Relaxed point defects in Cd5SeS4 (R3m)

Each is one defect in a periodic cell, named by the atoms that it adds and removes. Nearby atoms may have rearranged, and its site needn't be the most stable one. Unless it was free, the lattice is the bulk crystal's, which may come from another functional.

One interstitial Cd atom (Cd81S64Se16, charge +2), relaxed in r2SCAN:
161
Lattice="-16.7625 0 0 -8.3812 -14.5167 0 -8.3812 4.8389 17.1261" pbc="T T T"
Cd -20.921 -14.505 0.018
Cd -16.777 -14.505 0.018
Cd -23.024 -10.882 0.018
Cd -18.851 -10.89 0.004
Cd -14.684 -10.868 0.019
Cd -20.955 -7.297 0.019
Cd -16.759 -7.285 0.019
Cd -12.565 -7.254 0.006
Cd -8.375 -7.252 0.005
Cd -10.468 -3.629 0.004
Cd -25.011 -14.472 0.099
Cd -12.677 -14.427 0.098
Cd -10.465 -10.688 0.093
Cd -18.873 -3.776 0.096
Cd -14.498 -3.722 0.092
Cd -6.438 -3.721 0.089
S -23.041 -10.891 2.543
S -18.854 -10.888 2.535
S -14.665 -10.886 2.544
S -20.948 -7.264 2.543
S -16.761 -7.262 2.544
S -12.568 -7.258 2.536
S -8.375 -7.258 2.534
S -10.471 -3.627 2.534
S -12.565 0.003 2.543
S -8.376 0.004 2.543
S -10.47 -10.892 2.581
S -18.857 -3.632 2.584
S -14.669 -3.626 2.581
S -6.273 -3.624 2.578
S -16.759 -0.005 2.586
S -4.182 0.004 2.585
Cd -25.12 -12.087 3.399
Cd -20.942 -12.094 3.366
Cd -16.765 -12.093 3.365
Cd -12.586 -12.079 3.403
Cd -23.047 -8.471 3.368
Cd -18.855 -8.478 3.366
Cd -14.663 -8.467 3.368
Cd -10.472 -8.448 3.391
Cd -20.955 -4.868 3.403
Cd -16.758 -4.864 3.399
Cd -12.551 -4.847 3.388
Cd -8.391 -4.847 3.386
Cd -18.855 -1.214 3.41
Cd -14.639 -1.201 3.404
Cd -10.471 -1.21 3.367
Cd -6.301 -1.198 3.397
S -25.141 -12.099 5.93
S -20.948 -12.097 5.912
S -16.759 -12.097 5.911
S -12.569 -12.096 5.933
S -23.047 -8.469 5.91
S -18.854 -8.469 5.912
S -14.662 -8.466 5.91
S -10.473 -8.465 5.923
S -20.951 -4.84 5.933
S -16.761 -4.838 5.931
S -12.566 -4.84 5.92
S -8.381 -4.841 5.918
S -18.856 -1.21 5.937
S -14.664 -1.209 5.934
S -10.472 -1.211 5.909
S -6.282 -1.209 5.929
Cd -25.142 -9.676 6.733
Cd -20.954 -9.677 6.712
Cd -16.756 -9.677 6.712
Cd -12.57 -9.672 6.735
Cd -23.053 -6.053 6.732
Cd -18.856 -6.054 6.735
Cd -14.661 -6.05 6.732
Cd -10.475 -6.048 6.746
Cd -12.564 -2.422 6.733
Cd -8.382 -2.423 6.73
Cd -14.661 1.213 6.736
Cd -10.473 1.205 6.712
Cd -6.287 1.211 6.735
Cd -20.954 -2.421 6.752
Cd -16.759 -2.421 6.752
Cd -18.856 1.211 6.752
S -25.149 -9.673 9.277
S -20.959 -9.673 9.282
S -16.749 -9.673 9.281
S -12.559 -9.673 9.279
S -10.473 -6.051 9.286
S -23.057 -6.046 9.277
S -18.854 -6.044 9.283
S -14.651 -6.045 9.276
S -20.95 -2.421 9.294
S -16.757 -2.421 9.294
S -12.565 -2.432 9.277
S -8.379 -2.435 9.274
S -18.854 1.209 9.294
S -14.667 1.207 9.284
S -10.472 1.198 9.281
S -6.279 1.206 9.283
Cd -18.854 -10.888 9.94
Cd -27.235 -10.891 10.097
Cd -23.068 -10.891 10.06
Cd -14.642 -10.892 10.059
Cd -25.146 -7.259 10.093
Cd -12.564 -7.258 10.094
Cd -20.96 -7.238 10.056
Cd -16.749 -7.238 10.056
Cd -23.044 -3.631 10.096
Cd -18.854 -3.624 10.098
Cd -14.663 -3.63 10.094
Cd -10.473 -3.638 10.093
Cd -20.945 -0.005 10.099
Cd -16.764 -0.004 10.099
Cd -12.582 -0.02 10.059
Cd -8.365 -0.024 10.055
S -27.237 -10.882 12.648
S -23.093 -10.863 12.621
S -14.618 -10.868 12.621
S -25.152 -7.254 12.642
S -12.559 -7.257 12.643
S -20.997 -7.225 12.619
S -16.711 -7.227 12.619
S -23.052 -3.635 12.648
S -18.853 -3.622 12.65
S -14.654 -3.634 12.646
S -10.474 -3.647 12.642
S -12.571 -0.055 12.621
S -8.376 -0.064 12.617
S -18.855 -10.887 12.661
S -20.945 -0.004 12.65
S -16.763 -0.003 12.65
Cd -18.856 -8.278 13.333
Cd -12.729 2.326 13.341
Cd -8.224 2.319 13.329
Cd -27.237 -8.468 13.468
Cd -23.075 -8.452 13.451
Cd -14.636 -8.457 13.451
Cd -25.144 -4.844 13.467
Cd -20.951 -4.803 13.46
Cd -16.756 -4.804 13.457
Cd -12.567 -4.846 13.467
Cd -23.016 -1.231 13.461
Cd -18.854 -1.209 13.477
Cd -14.692 -1.23 13.459
Cd -10.477 -1.25 13.451
Cd -20.921 2.402 13.46
Cd -16.79 2.403 13.46
Cd -10.463 3.643 15.218
Se -31.39 -8.455 16.099
Se -27.23 -8.463 16.114
Se -23.077 -8.441 16.099
Se -18.841 -8.403 16.128
Se -29.325 -4.851 16.113
Se -25.144 -4.841 16.114
Se -20.965 -4.843 16.114
Se -16.73 -4.839 16.111
Se -27.239 -1.259 16.098
Se -23.061 -1.223 16.114
Se -18.851 -1.207 16.126
Se -14.64 -1.221 16.111
Se -25.098 2.373 16.124
Se -20.942 2.441 16.113
Se -16.757 2.442 16.112
Se -12.612 2.407 16.127

Se in place of one Cd atom (Cd79S64Se17, charge +2), relaxed in r2SCAN:
160
Lattice="-16.7625 0 0 -8.3812 -14.5167 0 -8.3812 4.8389 17.1261" pbc="T T T"
Cd -18.849 -10.88 0.038
Cd -14.684 -10.876 0.039
Cd -16.767 -7.273 0.039
Cd -8.383 -7.241 -0.001
Cd -10.466 -3.63 0
Cd -10.444 -10.817 0.067
Cd -6.319 -10.82 0.066
Cd -14.595 -3.633 0.074
Cd -2.18 -3.636 0.072
Cd -12.535 -0.063 0.069
Cd -4.245 -0.063 0.073
S -20.953 -7.26 2.528
S -12.581 -7.257 2.53
S -8.385 -7.257 2.531
S -10.483 -3.622 2.531
S -6.288 -3.624 2.53
S -8.386 0.012 2.528
S -23.054 -10.897 2.568
S -18.857 -10.881 2.563
S -14.675 -10.882 2.564
S -10.479 -10.896 2.569
S -16.766 -7.261 2.563
S -18.854 -3.622 2.572
S -14.68 -3.619 2.574
S -16.771 -0.001 2.63
S -12.588 0.009 2.57
S -4.186 0.007 2.573
Cd -25.148 -12.082 3.426
Cd -20.94 -12.083 3.402
Cd -16.768 -12.101 3.394
Cd -12.593 -12.085 3.403
Cd -23.053 -8.45 3.367
Cd -18.87 -8.462 3.393
Cd -14.665 -8.462 3.394
Cd -10.483 -8.448 3.369
Cd -16.767 -4.858 3.405
Cd -20.975 -4.849 3.369
Cd -12.56 -4.846 3.371
Cd -8.386 -4.835 3.359
Cd -18.878 -1.219 3.431
Cd -14.661 -1.212 3.429
Cd -10.467 -1.212 3.369
Cd -6.311 -1.214 3.37
S -20.959 -12.091 5.935
S -16.77 -12.096 5.931
S -12.58 -12.092 5.936
S -23.057 -8.457 5.905
S -18.869 -8.46 5.93
S -14.671 -8.461 5.931
S -10.482 -8.458 5.907
S -20.967 -4.836 5.906
S -16.769 -4.834 5.937
S -12.572 -4.836 5.908
S -8.389 -4.833 5.901
S -10.479 -1.207 5.906
S -6.299 -1.208 5.907
S -25.151 -12.089 5.95
S -18.87 -1.208 5.954
S -14.669 -1.206 5.953
Cd -25.152 -9.656 6.734
Cd -20.971 -9.665 6.737
Cd -16.772 -9.673 6.735
Cd -12.57 -9.666 6.738
Cd -23.064 -6.041 6.731
Cd -18.878 -6.039 6.737
Cd -14.663 -6.039 6.737
Cd -10.477 -6.041 6.732
Cd -20.979 -2.424 6.736
Cd -12.563 -2.424 6.734
Cd -8.391 -2.421 6.733
Cd -10.484 1.203 6.738
Cd -6.297 1.202 6.738
Cd -16.77 -2.418 6.755
Cd -18.87 1.216 6.753
Cd -14.672 1.217 6.753
S -25.144 -9.668 9.278
S -20.968 -9.666 9.284
S -16.764 -9.676 9.288
S -12.559 -9.668 9.285
S -23.057 -6.043 9.28
S -18.873 -6.038 9.285
S -14.652 -6.04 9.284
S -10.47 -6.044 9.281
S -20.962 -2.422 9.279
S -16.762 -2.416 9.296
S -12.564 -2.423 9.278
S -8.383 -2.424 9.281
S -18.858 1.211 9.295
S -14.668 1.211 9.295
S -10.477 1.195 9.285
S -6.288 1.196 9.285
Cd -18.876 -10.896 10.036
Cd -14.652 -10.895 10.035
Cd -16.763 -7.237 10.034
Cd -27.228 -10.887 10.089
Cd -23.061 -10.887 10.087
Cd -25.145 -7.258 10.099
Cd -20.97 -7.247 10.089
Cd -12.557 -7.25 10.091
Cd -23.052 -3.629 10.099
Cd -18.864 -3.616 10.088
Cd -14.662 -3.618 10.088
Cd -10.477 -3.63 10.098
Cd -20.948 -0.009 10.087
Cd -16.763 0.002 10.099
Cd -12.579 -0.01 10.087
Cd -8.382 -0.015 10.092
S -27.227 -10.882 12.643
S -23.062 -10.883 12.641
S -18.887 -10.903 12.614
S -14.637 -10.901 12.613
S -16.76 -7.221 12.612
S -18.866 -3.616 12.643
S -14.657 -3.617 12.642
S -20.95 -0.01 12.642
S -16.763 0.003 12.65
S -12.576 -0.012 12.641
S -25.143 -7.257 12.656
S -20.962 -7.25 12.661
S -12.561 -7.251 12.661
S -23.05 -3.627 12.657
S -10.474 -3.628 12.656
S -8.382 -0.007 12.664
Cd -18.846 -8.471 13.26
Cd -14.675 -8.47 13.273
Cd -8.38 2.435 13.267
Cd -16.762 -4.789 13.43
Cd -20.913 2.398 13.43
Cd -12.615 2.396 13.427
Cd -27.227 -8.478 13.469
Cd -23.062 -8.479 13.467
Cd -25.144 -4.84 13.47
Cd -20.95 -4.82 13.467
Cd -12.575 -4.821 13.466
Cd -23.033 -1.213 13.466
Cd -18.849 -1.201 13.472
Cd -14.678 -1.203 13.47
Cd -10.494 -1.215 13.466
Cd -16.764 2.41 13.472
Se -31.526 -8.521 16.068
Se -27.289 -8.457 16.129
Se -23.006 -8.453 16.129
Se -18.758 -8.528 16.073
Se -29.35 -4.88 16.128
Se -20.94 -4.877 16.131
Se -25.147 -4.837 16.128
Se -16.762 -4.839 16.095
Se -27.211 -1.173 16.129
Se -23.082 -1.171 16.13
Se -18.871 -1.211 16.122
Se -14.656 -1.213 16.12
Se -20.961 2.422 16.095
Se -16.763 2.439 16.122
Se -12.569 2.426 16.093
Se -25.148 2.546 16.078
Se -16.767 -9.674 16.982
Cd -25.148 -9.654 17.118
Cd -29.322 -2.427 17.117
Cd -20.97 -2.422 17.119
Cd -14.682 1.205 17.124

One Cd vacancy (Cd79S64Se16, charge -2), relaxed in r2SCAN:
159
Lattice="-16.7625 0 0 -8.3812 -14.5167 0 -8.3812 4.8389 17.1261" pbc="T T T"
S -16.761 -0.004 2.358
S -23.06 -10.898 2.503
S -18.861 -10.889 2.532
S -14.662 -10.89 2.532
S -10.465 -10.901 2.501
S -20.954 -7.258 2.532
S -16.761 -7.252 2.531
S -12.569 -7.259 2.532
S -8.382 -7.259 2.536
S -18.855 -3.617 2.501
S -14.668 -3.615 2.5
S -10.477 -3.628 2.536
S -6.286 -3.63 2.537
S -12.584 -0.003 2.504
S -8.38 -0.001 2.533
S -4.177 -0.007 2.504
Cd -25.145 -12.221 3.28
Cd -20.983 -12.113 3.323
Cd -16.763 -12.097 3.347
Cd -12.542 -12.117 3.323
Cd -23.05 -8.503 3.324
Cd -18.857 -8.467 3.347
Cd -14.667 -8.469 3.347
Cd -10.476 -8.507 3.324
Cd -20.924 -4.823 3.325
Cd -16.761 -4.804 3.321
Cd -12.601 -4.824 3.325
Cd -8.383 -4.84 3.341
Cd -18.755 -1.155 3.281
Cd -14.768 -1.153 3.281
Cd -10.506 -1.193 3.326
Cd -6.257 -1.195 3.327
S -25.143 -12.096 5.869
S -20.955 -12.098 5.889
S -16.762 -12.096 5.903
S -12.569 -12.099 5.889
S -23.046 -8.47 5.888
S -18.857 -8.467 5.903
S -14.667 -8.468 5.903
S -10.478 -8.471 5.888
S -20.95 -4.841 5.889
S -16.761 -4.836 5.887
S -12.573 -4.841 5.889
S -8.381 -4.84 5.9
S -18.86 -1.213 5.871
S -14.663 -1.212 5.871
S -10.476 -1.207 5.89
S -6.286 -1.207 5.891
Cd -25.144 -9.692 6.699
Cd -20.956 -9.684 6.725
Cd -16.763 -9.678 6.74
Cd -12.57 -9.686 6.725
Cd -23.042 -6.053 6.71
Cd -10.482 -6.054 6.711
Cd -18.852 -6.043 6.725
Cd -14.673 -6.044 6.725
Cd -20.943 -2.415 6.701
Cd -16.762 -2.405 6.693
Cd -12.581 -2.416 6.701
Cd -8.381 -2.414 6.712
Cd -18.844 1.2 6.692
Cd -14.68 1.201 6.693
Cd -10.485 1.211 6.725
Cd -6.279 1.211 6.725
S -25.142 -9.677 9.257
S -20.947 -9.681 9.273
S -16.762 -9.678 9.28
S -12.576 -9.682 9.273
S -23.039 -6.053 9.266
S -18.851 -6.051 9.273
S -14.672 -6.053 9.274
S -10.482 -6.054 9.267
S -20.953 -2.42 9.259
S -16.76 -2.42 9.254
S -12.568 -2.421 9.259
S -8.379 -2.412 9.268
S -18.855 1.209 9.254
S -14.665 1.209 9.254
S -10.475 1.216 9.273
S -6.284 1.216 9.274
Cd -27.238 -10.89 10.095
Cd -23.047 -10.89 10.096
Cd -25.142 -7.26 10.094
Cd -20.942 -7.265 10.123
Cd -12.582 -7.266 10.121
Cd -23.047 -3.631 10.095
Cd -18.855 -3.63 10.097
Cd -14.667 -3.631 10.096
Cd -10.474 -3.632 10.095
Cd -20.951 0 10.096
Cd -16.761 -0.002 10.086
Cd -12.571 -0.001 10.096
Cd -8.38 0.011 10.122
Cd -18.851 -10.884 10.152
Cd -14.675 -10.884 10.153
Cd -16.763 -7.268 10.154
S -27.241 -10.885 12.64
S -23.045 -10.886 12.641
S -25.142 -7.259 12.642
S -23.046 -3.627 12.643
S -18.857 -3.632 12.641
S -14.668 -3.632 12.641
S -10.477 -3.628 12.643
S -20.955 0.004 12.641
S -16.762 0.001 12.636
S -12.569 0.002 12.641
S -18.841 -10.879 12.673
S -14.684 -10.877 12.674
S -20.932 -7.269 12.663
S -16.763 -7.279 12.676
S -12.589 -7.269 12.662
S -8.38 0.023 12.663
Cd -27.249 -8.463 13.483
Cd -23.037 -8.463 13.485
Cd -20.953 -4.851 13.487
Cd -16.763 -4.87 13.491
Cd -12.573 -4.851 13.485
Cd -25.143 -4.838 13.474
Cd -23.057 -1.202 13.486
Cd -18.864 -1.213 13.472
Cd -14.663 -1.213 13.472
Cd -10.467 -1.203 13.484
Cd -20.979 2.436 13.491
Cd -16.763 2.425 13.471
Cd -12.547 2.433 13.491
Cd -18.857 -8.473 13.662
Cd -14.669 -8.47 13.66
Cd -8.382 2.423 13.663
Se -27.267 -8.481 16.13
Se -23.015 -8.485 16.131
Se -29.366 -4.856 16.131
Se -20.917 -4.86 16.133
Se -16.766 -4.864 16.127
Se -25.141 -4.835 16.124
Se -27.238 -1.172 16.13
Se -23.046 -1.167 16.132
Se -18.856 -1.206 16.122
Se -14.672 -1.209 16.122
Se -20.973 2.437 16.127
Se -16.762 2.417 16.122
Se -12.553 2.429 16.127
Se -18.557 -8.654 16.227
Se -31.722 -8.638 16.225
Se -25.148 2.772 16.227
Cd -18.841 -6.24 17.049
Cd -27.093 1.314 17.048
Cd -23.196 1.32 17.047
Cd -25.143 -9.667 17.111
Cd -29.493 -9.597 17.053
Cd -20.793 -9.607 17.053
Cd -31.449 -6.224 17.051
Cd -27.252 -6.053 17.109
Cd -23.034 -6.056 17.109
Cd -16.766 -2.454 17.113
Cd -25.141 -2.399 17.108
Cd -20.963 -2.427 17.11
Cd -12.564 -2.424 17.11
Cd -18.888 1.227 17.113
Cd -14.641 1.224 17.114
